Relaxed structures: I4/mmm Th2N2Te(101) on Pnma MoO3(100)

3 cells of Th2N2Te(101) on 6 of MoO3(100), with [1-1-1] along [010]; the film is strained by +3.1% and −0.6% in the plane and −0.3% along its normal. The learned potential PET-MAD placed the film on the substrate, for up to three pairs of terminations. DFT then relaxed up to 6 Å on each side of the interface, with the rest of the substrate held and the rest of the film rigid, and the same atoms of each slab alone.

The interface (36 Mo, 30 N, 108 O, 15 Te and 30 Th atoms), relaxed in r2SCAN+rVV10:
219
Lattice="-7.3737 0 0 -3.6869 -11.7044 0 0 0 53.76" pbc="T T F"
O -10.141 -11.592 6.946
O -6.455 -11.592 6.946
O -6.455 -7.691 6.946
O -2.768 -7.691 6.946
O -6.455 -3.789 6.946
O -2.768 -3.789 6.946
Mo -10.141 -11.422 8.603
Mo -6.454 -11.422 8.603
Mo -6.454 -7.521 8.603
Mo -2.768 -7.521 8.603
Mo -6.454 -3.619 8.603
Mo -2.768 -3.619 8.603
O -10.143 -9.689 8.819
O -6.456 -9.689 8.819
O -6.456 -5.787 8.819
O -2.769 -5.787 8.819
O -6.456 -1.886 8.819
O -2.769 -1.886 8.819
O -8.299 -7.818 9.144
O -4.612 -7.818 9.144
O -8.299 -3.917 9.144
O -4.612 -3.917 9.144
O -4.612 -0.015 9.144
O -0.925 -0.015 9.144
O -10.143 -11.703 10.981
O -6.456 -11.703 10.981
O -6.456 -7.801 10.981
O -2.769 -7.801 10.981
O -6.456 -3.9 10.981
O -2.769 -3.9 10.981
O -8.3 -9.825 11.28
O -4.614 -9.825 11.28
O -8.3 -5.923 11.28
O -4.614 -5.923 11.28
O -4.614 -2.022 11.28
O -0.927 -2.022 11.28
Mo -8.297 -8.095 11.508
Mo -4.61 -8.095 11.508
Mo -8.297 -4.194 11.508
Mo -4.61 -4.194 11.508
Mo -4.61 -0.292 11.508
Mo -0.923 -0.292 11.508
O -8.296 -7.937 13.173
O -4.609 -7.937 13.173
O -8.296 -4.035 13.173
O -4.609 -4.035 13.173
O -4.609 -0.134 13.173
O -0.922 -0.134 13.173
O -10.139 -9.888 13.768
O -6.452 -9.888 13.768
O -6.452 -5.986 13.768
O -2.765 -5.986 13.768
O -6.452 -2.085 13.768
O -2.765 -2.085 13.768
Mo -10.139 -10.053 15.434
Mo -6.452 -10.053 15.434
Mo -6.452 -6.152 15.434
Mo -2.765 -6.152 15.434
Mo -6.452 -2.25 15.434
Mo -2.765 -2.25 15.434
O -6.452 -7.885 15.656
O -2.765 -7.885 15.656
O -6.452 -3.984 15.656
O -2.765 -3.984 15.656
O -6.452 -0.082 15.656
O -2.765 -0.082 15.656
O -8.296 -9.754 15.964
O -4.609 -9.754 15.964
O -8.296 -5.852 15.964
O -4.609 -5.852 15.964
O -4.609 -1.951 15.964
O -0.922 -1.951 15.964
O -10.139 -9.753 17.785
O -6.452 -9.753 17.785
O -6.452 -5.852 17.785
O -2.765 -5.852 17.785
O -6.452 -1.95 17.785
O -2.765 -1.95 17.785
O -8.296 -11.622 18.093
O -4.609 -11.622 18.093
O -8.296 -7.721 18.093
O -4.609 -7.721 18.093
O -8.296 -3.819 18.093
O -4.609 -3.819 18.093
Mo -8.296 -9.454 18.315
Mo -4.609 -9.454 18.315
Mo -8.296 -5.553 18.315
Mo -4.609 -5.553 18.315
Mo -4.609 -1.651 18.315
Mo -0.922 -1.651 18.315
O -8.296 -9.62 19.982
O -4.609 -9.62 19.982
O -8.296 -5.718 19.982
O -4.609 -5.718 19.982
O -4.609 -1.817 19.982
O -0.922 -1.817 19.982
O -10.139 -11.57 20.576
O -6.452 -11.57 20.576
O -6.452 -7.669 20.576
O -2.765 -7.669 20.576
O -6.452 -3.767 20.576
O -2.765 -3.767 20.576
Mo -10.15 -11.411 22.235
Mo -6.441 -11.406 22.235
Mo -6.432 -7.513 22.236
Mo -2.76 -7.51 22.241
Mo -6.479 -3.618 22.237
Mo -2.78 -3.611 22.241
O -10.126 -9.674 22.451
O -6.452 -9.666 22.465
O -6.439 -5.772 22.469
O -2.778 -5.772 22.45
O -6.457 -1.879 22.459
O -2.783 -1.872 22.455
O -8.292 -11.68 22.807
O -4.611 -11.678 22.759
O -8.271 -7.756 22.816
O -4.604 -7.787 22.8
O -8.311 -3.882 22.796
O -4.639 -3.885 22.825
O -2.746 -7.832 24.522
O -2.817 -3.946 24.53
O -6.448 -0.042 24.544
O -2.765 -0.044 24.564
O -6.407 -7.825 24.701
O -6.48 -3.942 24.685
O -8.28 -9.765 24.897
O -4.623 -2.002 24.947
O -4.596 -9.829 24.965
O -8.304 -5.872 24.988
O -4.61 -5.93 25.009
O -0.933 -2.032 24.951
Mo -4.606 -0.24 25.012
Mo -8.261 -8.003 25.091
Mo -4.653 -4.161 25.098
Mo -0.914 -0.226 25.141
Mo -4.53 -8.055 25.168
Mo -8.385 -4.081 25.175
O -4.625 -0.007 26.725
O -8.44 -7.889 26.799
O -4.224 -7.946 26.842
O -4.526 -3.959 26.81
O -0.872 -0.113 26.809
O -1.323 -3.956 26.85
Th -3.136 -4.128 28.909
Th -9.562 -8.115 29
Th -4.664 -0.333 29.103
N -8.081 -9.809 29.325
N -9.193 -5.918 29.286
N -3.053 -1.913 29.295
Te -3.992 -10.758 30.327
Te -5.194 -6.797 30.281
Te -6.396 -3.012 30.262
N -8.925 -7.927 31.221
N -2.693 -3.999 31.198
N -3.974 -0.113 31.273
Th -7.266 -9.533 31.438
Th -8.454 -5.665 31.438
Th -2.308 -1.717 31.464
Th -3.137 -8.421 32.836
Th -4.319 -4.513 32.801
Th -5.589 -0.62 32.852
N -8.838 -10.036 33.191
N -2.675 -6.134 33.179
N -3.901 -2.237 33.184
Te -5.138 -11.119 34.143
Te -6.367 -7.217 34.143
Te -7.596 -3.316 34.143
N -2.665 -8.282 35.12
N -3.894 -4.381 35.12
N -5.123 -0.479 35.12
Th -8.393 -9.883 35.479
Th -2.248 -5.981 35.479
Th -3.477 -2.08 35.479
Th -4.297 -8.811 36.715
Th -5.526 -4.91 36.715
Th -6.755 -1.008 36.715
N -10.032 -10.407 37.068
N -3.887 -6.506 37.068
N -5.116 -2.604 37.068
Te -6.345 -11.467 38.041
Te -7.574 -7.565 38.041
Te -1.429 -3.664 38.041
N -3.872 -8.63 39.018
N -5.101 -4.729 39.018
N -6.33 -0.828 39.018
Th -9.6 -10.231 39.377
Th -3.455 -6.33 39.377
Th -4.684 -2.428 39.377
Th -5.503 -9.159 40.613
Th -6.732 -5.258 40.613
Th -0.587 -1.356 40.613
N -3.865 -10.755 40.966
N -5.094 -6.854 40.966
N -6.323 -2.952 40.966
Te -8.78 -7.913 41.939
Te -2.635 -4.012 41.939
Te -3.864 -0.111 41.939
N -5.049 -8.996 42.907
N -6.278 -5.095 42.907
N -7.507 -1.193 42.907
Th -10.71 -10.598 43.178
Th -4.566 -6.697 43.178
Th -5.794 -2.795 43.178
Th -6.622 -9.491 44.619
Th -7.851 -5.59 44.619
Th -1.706 -1.688 44.619
N -4.939 -11.102 44.854
N -6.168 -7.201 44.854
N -7.397 -3.3 44.854
Te -9.836 -8.237 45.816
Te -3.691 -4.336 45.816
Te -4.92 -0.434 45.816
N -5.774 -9.224 46.816
N -7.002 -5.323 46.816
N -0.858 -1.421 46.816
Th -4.251 -10.893 46.898
Th -5.48 -6.991 46.898
Th -6.709 -3.09 46.898

The strained slab of I4/mmm Th2N2Te(101) alone (30 N, 15 Te and 30 Th atoms), relaxed in r2SCAN+rVV10:
75
Lattice="-7.3737 0 0 -3.6869 -11.7044 0 0 0 30.72" pbc="T T F"
Th -9.636 -8.2 6.482
Th -3.491 -4.298 6.482
Th -4.72 -0.397 6.482
N -8.098 -9.86 6.593
N -1.953 -5.958 6.593
N -3.182 -2.057 6.593
Te -3.99 -10.844 7.612
Te -5.219 -6.942 7.612
Te -6.448 -3.041 7.612
N -8.925 -7.977 8.542
N -2.78 -4.076 8.542
N -4.009 -0.174 8.542
Th -7.253 -9.594 8.774
Th -8.482 -5.693 8.774
Th -2.337 -1.791 8.774
Th -3.168 -8.484 10.193
Th -4.397 -4.583 10.193
Th -5.626 -0.681 10.193
N -8.828 -10.089 10.486
N -2.683 -6.188 10.486
N -3.912 -2.286 10.486
Te -5.125 -11.166 11.456
Te -6.354 -7.265 11.456
Te -7.583 -3.363 11.456
N -2.652 -8.33 12.434
N -3.881 -4.429 12.434
N -5.11 -0.527 12.434
Th -8.38 -9.931 12.793
Th -2.235 -6.029 12.793
Th -3.464 -2.128 12.793
Th -4.284 -8.859 14.028
Th -5.513 -4.957 14.028
Th -6.742 -1.056 14.028
N -10.019 -10.455 14.381
N -3.874 -6.553 14.381
N -5.103 -2.652 14.381
Te -6.332 -11.514 15.354
Te -7.561 -7.613 15.354
Te -1.416 -3.712 15.354
N -3.859 -8.678 16.332
N -5.088 -4.777 16.332
N -6.316 -0.875 16.332
Th -9.586 -10.279 16.691
Th -3.442 -6.377 16.691
Th -4.671 -2.476 16.691
Th -5.49 -9.207 17.927
Th -6.719 -5.306 17.927
Th -0.574 -1.404 17.927
N -3.852 -10.803 18.279
N -5.081 -6.902 18.279
N -6.31 -3 18.279
Te -8.767 -7.961 19.253
Te -2.622 -4.06 19.253
Te -3.851 -0.158 19.253
N -5.036 -9.044 20.22
N -6.265 -5.143 20.22
N -7.494 -1.241 20.22
Th -10.697 -10.646 20.491
Th -4.553 -6.745 20.491
Th -5.781 -2.843 20.491
Th -6.609 -9.539 21.932
Th -7.838 -5.637 21.932
Th -1.693 -1.736 21.932
N -4.926 -11.15 22.167
N -6.155 -7.249 22.167
N -7.384 -3.347 22.167
Te -9.823 -8.285 23.13
Te -3.678 -4.383 23.13
Te -4.907 -0.482 23.13
N -5.761 -9.272 24.129
N -6.989 -5.37 24.129
N -0.845 -1.469 24.129
Th -4.238 -10.94 24.212
Th -5.467 -7.039 24.212
Th -6.696 -3.137 24.212
